Relaxed crystal structures

Sc2MgN (R-3m), relaxed in r2SCAN:
{"group": "R-3m", "cell": {"a": 3.22, "c": 23.63}, "sites": [["Sc", "6c", 0, 0, 0.2179], ["Mg", "3a", 0, 0, 0], ["N", "3b", 0, 0, 0.5]]}

Sc2MgN (R-3m), no spin, relaxed in r2SCAN:
{"group": "R-3m", "cell": {"a": 3.227, "c": 23.507}, "sites": [["Sc", "6c", 0, 0, 0.2182], ["Mg", "3a", 0, 0, 0], ["N", "3b", 0, 0, 0.5]]}

ScMgAl (P63/mmc), relaxed in r2SCAN:
{"group": "P6_3/mmc", "cell": {"a": 4.854, "c": 5.899}, "sites": [["Sc", "2c", "1/3", "2/3", 0.25], ["Mg", "2a", 0, 0, 0], ["Al", "2d", "1/3", "2/3", 0.75]]}
